Relaxed structures from a DFT study of Al(dmap)Cl adsorbed on Al/Ni-terminated NiAl(110)

They can include metastable forms and reference structures, such as a clean host or a free molecule. Learned potentials proposed many of the starting structures, and made any amorphous part.

A slab (Al33C5ClH12NNi32O), relaxed in rev-vdW-DF2 with the first 32 atoms held:
85
Lattice="9.9787 0 0 -3.3262 9.408 0 0 0 25" pbc="T T F"
Ni 0 0 6
Al 2.495 0 6
Ni 4.989 0 6
Al 7.484 0 6
Al -0.832 2.352 6
Ni 1.663 2.352 6
Al 4.158 2.352 6
Ni 6.652 2.352 6
Ni -1.663 4.704 6
Al 0.832 4.704 6
Ni 3.326 4.704 6
Al 5.821 4.704 6
Al -2.495 7.056 6
Ni 0 7.056 6
Al 2.495 7.056 6
Ni 4.989 7.056 6
Al 0.832 1.176 8.037
Ni 3.326 1.176 8.037
Al 5.821 1.176 8.037
Ni 8.316 1.176 8.037
Ni 0 3.528 8.037
Al 2.495 3.528 8.037
Ni 4.989 3.528 8.037
Al 7.484 3.528 8.037
Al -0.832 5.88 8.037
Ni 1.663 5.88 8.037
Al 4.158 5.88 8.037
Ni 6.653 5.88 8.037
Ni -1.663 8.232 8.037
Al 0.832 8.232 8.037
Ni 3.326 8.232 8.037
Al 5.821 8.232 8.037
Ni 4.978 0.006 10.047
Al -0.825 2.35 10.04
Ni 6.656 2.352 10.035
Ni -1.662 4.699 10.029
Ni -0.002 7.057 10.03
Al 2.498 7.056 10.043
Ni 4.986 7.054 10.026
Ni 6.653 9.399 10.021
Al 4.164 2.349 10.051
Ni 1.705 2.374 10.074
Al 0.828 4.707 10.061
Ni 3.315 4.682 10.074
Al 5.822 4.706 10.063
Al 7.483 7.048 10.06
Al -0.832 9.404 10.054
Al 4.161 9.403 10.054
Ni 3.376 1.157 12.02
Ni 8.333 1.177 11.972
Ni -0.018 3.522 11.965
Ni 4.987 3.505 11.968
Ni 1.661 5.911 11.967
Ni 6.659 5.879 11.993
Ni -1.668 8.216 11.982
Ni 3.33 8.217 11.974
Al 0.846 1.175 12.068
Al 5.859 1.156 12.145
Al 4.173 5.883 12.143
Al 7.484 3.529 12.165
Al -0.827 5.872 12.166
Al 0.834 8.229 12.166
Al 5.821 8.228 12.151
Al 2.446 3.588 12.351
Al 3.667 1.806 14.221
O 2.732 3.393 14.264
H 0.567 1.387 14.695
H -2.081 9.155 14.865
H 0.796 3.5 14.984
H 1.743 5.773 15.049
C 1.079 0.7 15.385
Cl 5.49 1.94 15.436
C 1.828 3.645 15.36
N 2.381 1.265 15.818
C 1.985 5.069 15.859
H 3.021 5.253 16.181
H 0.429 0.541 16.263
H -0.157 8.774 16.294
C 2.17 2.609 16.436
H 1.304 5.26 16.704
C 2.982 0.325 16.796
H 3.115 2.894 16.925
H 3.931 0.728 17.162
H 1.374 2.553 17.201
H 2.286 0.163 17.636

A slab (Al33C5ClH12NNi32O), relaxed in rev-vdW-DF2 with the first 32 atoms held:
85
Lattice="9.9787 0 0 -3.3262 9.408 0 0 0 25" pbc="T T F"
Ni 0 0 6
Al 2.495 0 6
Ni 4.989 0 6
Al 7.484 0 6
Al -0.832 2.352 6
Ni 1.663 2.352 6
Al 4.158 2.352 6
Ni 6.652 2.352 6
Ni -1.663 4.704 6
Al 0.832 4.704 6
Ni 3.326 4.704 6
Al 5.821 4.704 6
Al -2.495 7.056 6
Ni 0 7.056 6
Al 2.495 7.056 6
Ni 4.989 7.056 6
Al 0.832 1.176 8.037
Ni 3.326 1.176 8.037
Al 5.821 1.176 8.037
Ni 8.316 1.176 8.037
Ni 0 3.528 8.037
Al 2.495 3.528 8.037
Ni 4.989 3.528 8.037
Al 7.484 3.528 8.037
Al -0.832 5.88 8.037
Ni 1.663 5.88 8.037
Al 4.158 5.88 8.037
Ni 6.653 5.88 8.037
Ni -1.663 8.232 8.037
Al 0.832 8.232 8.037
Ni 3.326 8.232 8.037
Al 5.821 8.232 8.037
Ni -0.002 0.006 10.029
Ni 1.658 2.353 10.035
Al 4.15 2.355 10.05
Al 9.139 2.354 10.04
Ni -1.665 4.713 10.021
Ni 3.336 4.699 10.046
Ni 0.003 7.06 10.027
Al 2.491 7.057 10.044
Ni 4.991 7.056 10.03
Ni 5 0.023 10.073
Ni 6.609 2.33 10.075
Al 0.827 4.71 10.054
Al 5.82 4.708 10.054
Al -2.494 7.065 10.06
Al -0.833 9.407 10.063
Al 4.161 9.406 10.061
Ni 3.329 1.203 11.969
Ni 8.333 1.183 11.965
Ni -0.019 3.528 11.972
Ni 4.936 3.548 12.018
Ni 1.658 5.897 11.974
Ni 6.655 5.897 11.981
Ni -1.671 8.234 11.993
Ni 3.327 8.203 11.968
Al 7.468 3.53 12.068
Al 2.454 3.551 12.143
Al 0.816 8.232 12.145
Al 0.832 1.176 12.165
Al -0.832 5.885 12.151
Al 4.154 5.884 12.166
Al 5.816 8.241 12.166
Al 5.87 1.118 12.355
Al 4.628 2.892 14.217
O 5.587 1.32 14.268
H 7.718 3.377 14.696
H 7.007 5.004 14.86
H 7.527 1.261 14.985
H 3.304 8.375 15.062
C 6.5 1.094 15.364
Cl 2.804 2.733 15.428
C 7.191 4.054 15.382
N 5.899 3.465 15.813
C 3.049 9.077 15.87
H 2.019 8.873 16.198
H 7.835 4.228 16.262
H 5.07 5.349 16.281
C 6.137 2.127 16.436
H 3.738 8.905 16.713
C 5.277 4.395 16.787
H 5.197 1.826 16.925
H 6.931 2.201 17.201
H 4.335 3.974 17.152
H 5.968 4.576 17.628

A slab (Al33C5ClH12NNi32O), relaxed in rev-vdW-DF2 with the first 32 atoms held:
85
Lattice="9.9787 0 0 -3.3262 9.408 0 0 0 25" pbc="T T F"
Ni 0 0 6
Al 2.495 0 6
Ni 4.989 0 6
Al 7.484 0 6
Al -0.832 2.352 6
Ni 1.663 2.352 6
Al 4.158 2.352 6
Ni 6.652 2.352 6
Ni -1.663 4.704 6
Al 0.832 4.704 6
Ni 3.326 4.704 6
Al 5.821 4.704 6
Al -2.495 7.056 6
Ni 0 7.056 6
Al 2.495 7.056 6
Ni 4.989 7.056 6
Al 0.832 1.176 8.037
Ni 3.326 1.176 8.037
Al 5.821 1.176 8.037
Ni 8.316 1.176 8.037
Ni 0 3.528 8.037
Al 2.495 3.528 8.037
Ni 4.989 3.528 8.037
Al 7.484 3.528 8.037
Al -0.832 5.88 8.037
Ni 1.663 5.88 8.037
Al 4.158 5.88 8.037
Ni 6.653 5.88 8.037
Ni -1.663 8.232 8.037
Al 0.832 8.232 8.037
Ni 3.326 8.232 8.037
Al 5.821 8.232 8.037
Ni 0.004 0.003 10.03
Ni 4.992 -0.001 10.038
Al -0.83 2.347 10.043
Al 4.163 2.347 10.049
Ni 6.645 2.356 10.042
Ni 8.313 4.704 10.029
Ni 0.006 7.058 10.027
Al 2.502 7.051 10.039
Ni 4.999 7.057 10.019
Al 2.495 -0.001 10.066
Ni 1.679 2.367 10.068
Al 0.827 4.706 10.059
Ni 3.32 4.659 10.082
Al 5.823 4.703 10.056
Al -2.487 7.059 10.06
Al 4.166 9.404 10.055
Ni 3.355 1.193 11.974
Ni 8.336 1.173 11.975
Ni -0.029 3.516 11.963
Ni 5.028 3.477 12.022
Ni 1.664 5.904 11.956
Ni 6.666 5.885 11.982
Ni -1.66 8.224 11.994
Ni 3.331 8.214 11.975
Al 5.86 1.146 12.15
Al 4.17 5.871 12.08
Al 0.841 1.162 12.152
Al 7.491 3.52 12.156
Al -0.822 5.877 12.16
Al 0.829 8.233 12.161
Al 5.825 8.229 12.156
Al 2.429 3.549 12.326
Al 4.47 2.95 14.224
O 2.69 3.441 14.252
H 1.626 5.173 14.601
H 5.973 5.655 14.62
H 3.732 5.967 14.796
C 2.253 4.462 15.177
Cl 4.984 1.169 15.387
C 5.942 5.2 15.62
C 3.501 5.251 15.603
H 6.82 4.548 15.731
H 0.476 3.437 15.797
N 4.708 4.382 15.771
C 1.392 3.833 16.26
H 5.971 5.989 16.39
H 3.324 5.834 16.524
H 1.896 2.997 16.764
H 1.106 4.585 17.012
C 4.728 3.784 17.132
H 5.634 3.18 17.249
H 3.862 3.132 17.279
H 4.716 4.592 17.883

A slab (Al33C5ClH12NNi32O), relaxed in rev-vdW-DF2 with the first 32 atoms held:
85
Lattice="9.9787 0 0 -3.3262 9.408 0 0 0 25" pbc="T T F"
Ni 0 0 6
Al 2.495 0 6
Ni 4.989 0 6
Al 7.484 0 6
Al -0.832 2.352 6
Ni 1.663 2.352 6
Al 4.158 2.352 6
Ni 6.652 2.352 6
Ni -1.663 4.704 6
Al 0.832 4.704 6
Ni 3.326 4.704 6
Al 5.821 4.704 6
Al -2.495 7.056 6
Ni 0 7.056 6
Al 2.495 7.056 6
Ni 4.989 7.056 6
Al 0.832 1.176 8.037
Ni 3.326 1.176 8.037
Al 5.821 1.176 8.037
Ni 8.316 1.176 8.037
Ni 0 3.528 8.037
Al 2.495 3.528 8.037
Ni 4.989 3.528 8.037
Al 7.484 3.528 8.037
Al -0.832 5.88 8.037
Ni 1.663 5.88 8.037
Al 4.158 5.88 8.037
Ni 6.653 5.88 8.037
Ni -1.663 8.232 8.037
Al 0.832 8.232 8.037
Ni 3.326 8.232 8.037
Al 5.821 8.232 8.037
Ni 9.976 0.002 10.038
Ni 1.657 2.348 10.024
Ni 6.647 2.356 10.022
Al 9.142 2.361 10.04
Ni 3.33 4.705 10.025
Al 2.49 7.059 10.043
Ni 4.996 7.053 10.039
Al 7.479 7.061 10.044
Ni 1.656 9.402 10.032
Al 7.474 0.006 10.056
Al 4.153 2.348 10.059
Al 0.834 4.702 10.06
Al 5.822 4.708 10.058
Ni -1.656 4.753 10.083
Ni -0.02 7.036 10.068
Al -0.833 9.404 10.069
Ni 3.326 1.179 11.992
Ni 8.315 1.201 11.972
Ni 0.001 3.513 11.966
Ni 4.984 3.525 11.979
Ni 1.682 5.885 11.968
Ni 6.631 5.938 12.024
Ni -1.694 8.193 11.979
Ni 3.3 8.231 11.973
Al 2.496 3.526 12.134
Al 7.478 3.542 12.094
Al 4.153 5.888 12.148
Al 5.774 8.268 12.133
Al 0.838 1.171 12.154
Al 5.819 1.178 12.155
Al 0.818 8.239 12.153
Al -0.76 5.843 12.422
Al 7.119 6.552 14.213
O -1.085 6.058 14.36
H 5.712 3.751 14.56
H 0.492 3.764 14.679
H 8.001 3.635 14.97
H 1.362 5.237 15.17
Cl 6.653 8.367 15.348
C 0.548 4.552 15.447
C 5.609 4.236 15.541
H 4.68 4.824 15.535
C -0.761 5.304 15.554
C 8.036 4.367 15.795
N 6.758 5.143 15.788
H 5.553 3.469 16.332
H 0.788 4.085 16.416
H -0.687 6.045 16.372
H 8.135 3.812 16.745
C 6.558 5.777 17.117
H 5.641 6.375 17.099
H 7.392 6.445 17.356
H 6.477 4.989 17.885

A slab (Al33C5ClH12NNi32O), relaxed in rev-vdW-DF2 with the first 32 atoms held:
85
Lattice="9.9787 0 0 -3.3262 9.408 0 0 0 25" pbc="T T F"
Ni 0 0 6
Al 2.495 0 6
Ni 4.989 0 6
Al 7.484 0 6
Al -0.832 2.352 6
Ni 1.663 2.352 6
Al 4.158 2.352 6
Ni 6.652 2.352 6
Ni -1.663 4.704 6
Al 0.832 4.704 6
Ni 3.326 4.704 6
Al 5.821 4.704 6
Al -2.495 7.056 6
Ni 0 7.056 6
Al 2.495 7.056 6
Ni 4.989 7.056 6
Al 0.832 1.176 8.037
Ni 3.326 1.176 8.037
Al 5.821 1.176 8.037
Ni 8.316 1.176 8.037
Ni 0 3.528 8.037
Al 2.495 3.528 8.037
Ni 4.989 3.528 8.037
Al 7.484 3.528 8.037
Al -0.832 5.88 8.037
Ni 1.663 5.88 8.037
Al 4.158 5.88 8.037
Ni 6.653 5.88 8.037
Ni -1.663 8.232 8.037
Al 0.832 8.232 8.037
Ni 3.326 8.232 8.037
Al 5.821 8.232 8.037
Ni 9.974 0 10.017
Ni 1.658 2.351 10.029
Al 9.137 2.359 10.044
Ni -1.663 4.712 10.032
Ni 3.343 4.699 10.047
Ni 0.004 7.055 10.03
Al 2.491 7.055 10.047
Ni 4.991 7.06 10.029
Al -0.837 9.398 10.048
Ni 4.996 0.019 10.064
Al 7.482 0.001 10.061
Ni 6.615 2.335 10.09
Al 4.151 2.351 10.056
Al 0.833 4.707 10.056
Al 5.827 4.709 10.056
Al -2.493 7.064 10.056
Ni 3.301 1.162 11.953
Ni 8.321 1.188 11.956
Ni -0.007 3.533 11.982
Ni 4.942 3.56 12.014
Ni 1.655 5.89 11.981
Ni 6.66 5.912 11.976
Ni -1.671 8.236 11.989
Ni 3.32 8.216 11.972
Al 0.811 1.174 12.123
Al 2.479 3.544 12.136
Al 7.478 3.542 12.123
Al 0.82 8.225 12.144
Al -0.834 5.887 12.168
Al 4.15 5.896 12.153
Al 5.813 8.248 12.162
Al 5.841 1.133 12.366
O 5.757 1.466 14.274
Al 5.071 3.182 14.286
H 2.903 1.022 14.541
H 1.917 2.438 14.966
H 1.39 9.243 15.008
H 3.781 8.661 15.063
C 5.445 0.586 15.372
C 2.646 1.715 15.356
Cl 6.313 4.444 15.576
N 3.851 2.438 15.834
C 3.367 9.288 15.866
H 7.455 0.615 16.165
H 2.191 1.152 16.19
H 2.763 4.176 16.342
C 4.807 1.467 16.451
H 3.131 8.64 16.725
C 3.423 3.448 16.834
H 5.59 2.056 16.951
H 4.281 0.853 17.203
H 4.301 3.968 17.23
H 2.869 2.955 17.651
